Relaxed structures: P2/c NiWO4(010) on Cmc21 Si2N2O(010)

1 cell of NiWO4(010) on 1 of Si2N2O(010), with [001] along [001]; the film is strained by −0.8% and −2.6% in the plane and +2.1% along its normal. The learned potential PET-MAD placed the film on the substrate, for up to three pairs of terminations. DFT then relaxed up to 6 Å on each side of the interface, with the rest of the substrate held and the rest of the film rigid, and the same atoms of each slab alone.

The interface (28 N, 16 Ni, 78 O, 28 Si and 16 W atoms), relaxed in r2SCAN+rVV10:
166
Lattice="4.8488 0 0 0 8.8743 0 0 0 56" pbc="T T F"
N 3.146 2.575 7.378
O 0.42 4.437 7.362
N 3.148 6.303 7.373
Si 4.65 2.983 7.734
Si 4.651 5.891 7.733
O 2.526 0.001 8.271
Si 2.441 1.605 8.541
Si 2.442 7.27 8.54
N 0.771 2.058 8.758
N 0.772 6.817 8.756
N 3.169 1.896 10.125
N 3.17 6.978 10.125
Si 4.847 1.571 10.253
Si 4.848 7.303 10.251
O 0.305 0 10.495
O 2.665 4.436 10.995
Si 2.427 2.857 11.339
Si 2.427 6.016 11.339
N 0.75 2.496 11.495
N 0.751 6.38 11.495
N 3.174 2.507 12.856
N 3.174 6.367 12.856
Si 4.848 2.869 13.004
Si 4.848 6.005 13.004
O 0.255 4.437 13.344
O 2.679 0 13.748
Si 2.423 1.568 14.088
Si 2.423 7.306 14.088
N 0.749 1.93 14.236
N 0.749 6.944 14.236
N 3.174 1.93 15.601
N 3.174 6.944 15.601
Si 4.848 1.568 15.748
Si 4.848 7.306 15.748
O 0.255 0 16.089
O 2.679 4.437 16.493
Si 2.423 2.869 16.833
Si 2.423 6.005 16.833
N 0.749 2.507 16.981
N 0.749 6.367 16.981
N 3.174 2.507 18.346
N 3.174 6.367 18.346
Si 4.848 2.869 18.493
Si 4.848 6.005 18.493
O 0.255 4.437 18.834
O 2.679 0 19.237
Si 2.423 1.568 19.578
Si 2.423 7.306 19.578
N 0.749 1.93 19.725
N 0.749 6.944 19.725
N 3.181 1.938 21.09
N 3.166 6.948 21.098
Si 0.006 1.57 21.24
Si 4.845 7.304 21.244
O 0.259 0.001 21.585
O 2.702 4.452 22.026
Si 2.443 2.878 22.331
Si 2.413 6.019 22.347
N 0.765 2.527 22.457
N 0.731 6.352 22.476
N 3.208 2.481 23.832
N 3.154 6.427 23.858
Si 0.032 2.869 23.981
Si 4.834 6.062 24.025
O 0.14 4.464 24.364
O 2.793 0.033 24.921
Si 2.4 1.623 25.069
Si 2.358 7.338 25.074
N 0.721 7.017 25.213
N 0.786 2.056 25.257
O 3.141 2.066 26.58
O 3.076 6.778 26.569
Ni 0.126 3.128 26.816
O 1.627 4.397 26.806
Ni 0.014 7.708 26.9
O 1.55 8.84 27.125
W 2.443 5.496 27.86
W 2.467 1.086 28.067
O 4.011 4.585 28.181
O 0.889 6.598 28.314
O 4.032 0.144 28.393
O 0.917 2.208 28.417
O 1.635 4.643 29.529
O 3.36 6.646 29.507
O 3.351 2.244 29.575
O 1.629 0.213 29.708
W 0.066 5.708 29.93
W 0.067 1.259 30.019
Ni 2.493 3.465 30.939
Ni 2.51 7.843 30.966
O 4.144 0.074 31.139
O 4.16 4.507 31.057
O 0.822 6.804 31.126
O 0.826 2.401 31.174
O 1.705 0.148 32.509
O 3.28 2.317 32.506
O 1.705 4.585 32.509
O 3.28 6.754 32.506
Ni 0.068 3.453 32.715
Ni 0.068 7.89 32.715
W 2.491 1.235 33.697
W 2.491 5.673 33.697
O 4.057 0.241 34.093
O 0.925 2.224 34.094
O 4.057 4.678 34.093
O 0.925 6.661 34.094
O 1.632 0.241 35.336
O 3.349 2.224 35.335
O 1.632 4.678 35.336
O 3.349 6.661 35.335
W 0.066 1.231 35.731
W 0.066 5.668 35.731
Ni 2.491 3.45 36.714
Ni 2.491 7.887 36.714
O 4.126 0.149 36.922
O 0.854 2.315 36.921
O 4.126 4.586 36.922
O 0.854 6.752 36.921
O 1.705 0.148 38.262
O 3.28 2.317 38.259
O 1.705 4.585 38.262
O 3.28 6.754 38.259
Ni 0.068 3.453 38.468
Ni 0.068 7.89 38.468
W 2.491 1.235 39.45
W 2.491 5.673 39.45
O 4.057 0.241 39.846
O 0.925 2.224 39.847
O 4.057 4.678 39.846
O 0.925 6.661 39.847
O 1.632 0.241 41.088
O 3.349 2.224 41.088
O 1.632 4.678 41.089
O 3.349 6.661 41.088
W 0.066 1.231 41.484
W 0.066 5.668 41.484
Ni 2.491 3.45 42.467
Ni 2.491 7.887 42.467
O 4.126 0.149 42.674
O 0.854 2.315 42.674
O 4.126 4.586 42.675
O 0.854 6.752 42.674
O 1.734 0.088 44.102
O 3.248 2.376 44.102
O 1.734 4.524 44.102
O 3.248 6.813 44.102
Ni 0.065 3.452 44.35
Ni 0.065 7.889 44.35
W 2.487 1.235 45.24
W 2.487 5.672 45.24
O 3.999 0.22 45.714
O 0.977 2.241 45.71
O 3.999 4.657 45.714
O 0.977 6.678 45.71
O 1.555 0.218 46.898
O 3.418 2.241 46.896
O 1.555 4.655 46.898
O 3.418 6.679 46.896
W 0.06 1.224 47.426
W 0.06 5.661 47.426
Ni 2.485 3.445 48.051
Ni 2.486 7.883 48.051
O 4.029 0.153 48.542
O 0.937 2.303 48.535
O 4.029 4.59 48.541
O 0.937 6.741 48.535

The strained slab of P2/c NiWO4(010) alone (16 Ni, 64 O and 16 W atoms), relaxed in r2SCAN+rVV10:
96
Lattice="4.8488 0 0 0 8.8743 0 0 0 35.84" pbc="T T F"
O 1.624 0.147 7.083
O 3.385 2.341 7.083
O 1.624 4.584 7.084
O 3.385 6.778 7.084
Ni 0.08 3.462 7.449
Ni 0.08 7.9 7.449
W 2.505 1.244 8.179
W 2.505 5.681 8.179
O 4.032 0.214 8.666
O 0.977 2.274 8.666
O 4.032 4.651 8.666
O 0.977 6.711 8.666
O 1.625 0.246 9.872
O 3.385 2.243 9.872
O 1.625 4.683 9.872
O 3.385 6.681 9.872
W 0.081 1.245 10.309
W 0.081 5.682 10.309
Ni 2.506 3.463 11.246
Ni 2.506 7.901 11.247
O 4.167 0.087 11.451
O 0.845 2.403 11.451
O 4.167 4.524 11.45
O 0.845 6.84 11.451
O 1.719 0.16 12.838
O 3.295 2.328 12.836
O 1.719 4.597 12.838
O 3.295 6.765 12.836
Ni 0.082 3.464 13.044
Ni 0.082 7.902 13.044
W 2.505 1.247 14.026
W 2.505 5.684 14.026
O 4.071 0.253 14.422
O 0.939 2.236 14.423
O 4.071 4.69 14.422
O 0.939 6.673 14.423
O 1.646 0.252 15.665
O 3.363 2.236 15.664
O 1.646 4.689 15.665
O 3.363 6.673 15.664
W 0.08 1.242 16.061
W 0.08 5.679 16.061
Ni 2.505 3.462 17.044
Ni 2.505 7.899 17.044
O 4.14 0.16 17.251
O 0.869 2.327 17.25
O 4.14 4.597 17.251
O 0.869 6.764 17.25
O 1.719 0.16 18.591
O 3.295 2.328 18.588
O 1.719 4.597 18.591
O 3.295 6.765 18.588
Ni 0.082 3.464 18.797
Ni 0.082 7.902 18.797
W 2.505 1.247 19.779
W 2.505 5.684 19.779
O 4.071 0.253 20.175
O 0.939 2.236 20.176
O 4.071 4.69 20.175
O 0.939 6.673 20.176
O 1.646 0.252 21.418
O 3.363 2.236 21.417
O 1.646 4.689 21.418
O 3.363 6.673 21.417
W 0.08 1.242 21.814
W 0.08 5.679 21.814
Ni 2.505 3.462 22.797
Ni 2.505 7.899 22.797
O 4.14 0.16 23.004
O 0.869 2.327 23.003
O 4.14 4.597 23.004
O 0.869 6.764 23.003
O 1.748 0.099 24.431
O 3.262 2.388 24.431
O 1.748 4.536 24.431
O 3.263 6.824 24.431
Ni 0.08 3.464 24.679
Ni 0.079 7.901 24.68
W 2.502 1.246 25.569
W 2.502 5.683 25.569
O 4.013 0.232 26.044
O 0.991 2.252 26.039
O 4.013 4.668 26.043
O 0.991 6.689 26.04
O 1.57 0.229 27.228
O 3.432 2.252 27.226
O 1.569 4.666 27.227
O 3.432 6.69 27.226
W 0.074 1.235 27.756
W 0.074 5.673 27.756
Ni 2.499 3.457 28.38
Ni 2.5 7.894 28.38
O 4.044 0.165 28.871
O 0.951 2.314 28.864
O 4.044 4.601 28.87
O 0.952 6.753 28.864

The interface (28 N, 16 Ni, 78 O, 28 Si and 16 W atoms), relaxed in r2SCAN+rVV10:
166
Lattice="4.8488 0 0 0 8.8743 0 0 0 56" pbc="T T F"
O 2.941 0.002 7.039
N 0.738 1.727 7.583
N 0.739 7.149 7.583
Si 2.283 1.341 7.713
Si 2.285 7.535 7.71
N 3.2 1.956 8.956
N 3.2 6.92 8.955
Si 0.031 1.547 9.091
Si 0.031 7.331 9.091
O 0.117 0.002 9.651
O 2.716 4.438 9.843
Si 2.417 2.892 10.197
Si 2.416 5.984 10.197
N 0.75 2.534 10.324
N 0.75 6.344 10.325
N 3.174 2.513 11.695
N 3.175 6.363 11.694
Si 0 2.872 11.838
Si 0 6.002 11.839
O 0.246 4.437 12.195
O 2.679 0 12.58
Si 2.423 1.568 12.92
Si 2.423 7.306 12.92
N 0.749 1.93 13.068
N 0.749 6.944 13.068
N 3.174 1.93 14.433
N 3.174 6.944 14.433
Si 4.848 1.568 14.58
Si 4.848 7.306 14.58
O 0.255 0 14.921
O 2.679 4.437 15.324
Si 2.423 2.869 15.665
Si 2.423 6.005 15.665
N 0.749 2.507 15.812
N 0.749 6.367 15.812
N 3.174 2.507 17.177
N 3.174 6.367 17.177
Si 4.848 2.869 17.325
Si 4.848 6.005 17.325
O 0.255 4.437 17.665
O 2.679 0 18.069
Si 2.423 1.568 18.409
Si 2.423 7.306 18.409
N 0.749 1.93 18.557
N 0.749 6.944 18.557
N 3.174 1.93 19.922
N 3.174 6.944 19.922
Si 4.848 1.568 20.069
Si 4.848 7.306 20.069
O 0.252 0 20.405
O 2.676 4.439 20.829
Si 2.433 2.865 21.166
Si 2.423 6.011 21.166
N 0.761 2.49 21.31
N 0.749 6.377 21.3
N 3.194 2.511 22.68
N 3.168 6.38 22.684
Si 0.008 2.888 22.807
Si 4.835 6.002 22.799
O 0.256 4.446 23.113
O 2.533 0.025 23.434
Si 2.453 1.577 23.932
Si 2.41 7.338 23.919
N 0.803 2.064 24.095
N 0.755 6.85 24.066
N 3.219 1.849 25.446
N 3.152 7.144 25.439
Si 0.013 1.508 25.475
Si 4.797 7.347 25.47
O 0.613 8.848 25.689
O 0.557 6.635 26.901
O 0.611 2.122 26.964
Ni 2.475 2.926 26.977
O 3.848 4.323 27.057
Ni 2.278 7.718 27.153
O 3.786 8.845 27.504
W 4.66 5.387 28.164
W 4.735 1.071 28.431
O 1.378 4.548 28.547
O 3.132 6.551 28.574
O 1.444 0.137 28.743
O 3.171 2.204 28.728
O 3.875 4.625 29.84
O 0.751 6.655 29.822
O 0.758 2.252 29.919
O 3.9 0.232 30.058
W 2.296 5.729 30.223
W 2.328 1.283 30.349
Ni 4.755 3.49 31.266
Ni 4.774 7.847 31.292
O 1.574 4.529 31.379
O 3.079 6.816 31.416
O 1.563 0.09 31.465
O 3.091 2.421 31.499
O 3.97 0.166 32.83
O 0.697 2.334 32.828
O 3.97 4.603 32.83
O 0.697 6.771 32.828
Ni 2.333 3.47 33.036
Ni 2.333 7.908 33.036
W 4.756 1.253 34.018
W 4.756 5.69 34.018
O 1.473 0.259 34.414
O 3.19 2.242 34.415
O 1.473 4.696 34.414
O 3.19 6.679 34.415
O 3.897 0.258 35.657
O 0.765 2.242 35.656
O 3.897 4.695 35.657
O 0.765 6.679 35.656
W 2.331 1.248 36.053
W 2.331 5.685 36.053
Ni 4.756 3.468 37.036
Ni 4.756 7.905 37.036
O 1.542 0.166 37.243
O 3.119 2.333 37.242
O 1.542 4.603 37.243
O 3.119 6.77 37.242
O 3.97 0.166 38.583
O 0.697 2.334 38.581
O 3.97 4.603 38.583
O 0.697 6.771 38.581
Ni 2.333 3.47 38.789
Ni 2.333 7.908 38.789
W 4.756 1.253 39.771
W 4.756 5.69 39.771
O 1.473 0.259 40.167
O 3.19 2.242 40.168
O 1.473 4.696 40.167
O 3.19 6.679 40.168
O 3.897 0.258 41.41
O 0.765 2.242 41.409
O 3.897 4.695 41.41
O 0.765 6.679 41.409
W 2.331 1.248 41.805
W 2.331 5.685 41.805
Ni 4.756 3.468 42.789
Ni 4.756 7.905 42.789
O 1.542 0.166 42.996
O 3.119 2.333 42.995
O 1.542 4.603 42.996
O 3.119 6.77 42.995
O 3.999 0.105 44.423
O 0.665 2.393 44.423
O 3.999 4.542 44.423
O 0.664 6.831 44.423
Ni 2.33 3.47 44.672
Ni 2.33 7.907 44.671
W 4.753 1.252 45.561
W 4.752 5.689 45.561
O 1.415 0.237 46.035
O 3.242 2.258 46.032
O 1.415 4.675 46.036
O 3.242 6.696 46.031
O 3.82 0.235 47.219
O 0.834 2.259 47.218
O 3.821 4.672 47.22
O 0.834 6.696 47.217
W 2.325 1.242 47.748
W 2.325 5.678 47.748
Ni 4.751 3.463 48.372
Ni 4.75 7.9 48.372
O 1.446 0.17 48.862
O 3.202 2.321 48.856
O 1.446 4.608 48.863
O 3.202 6.758 48.856
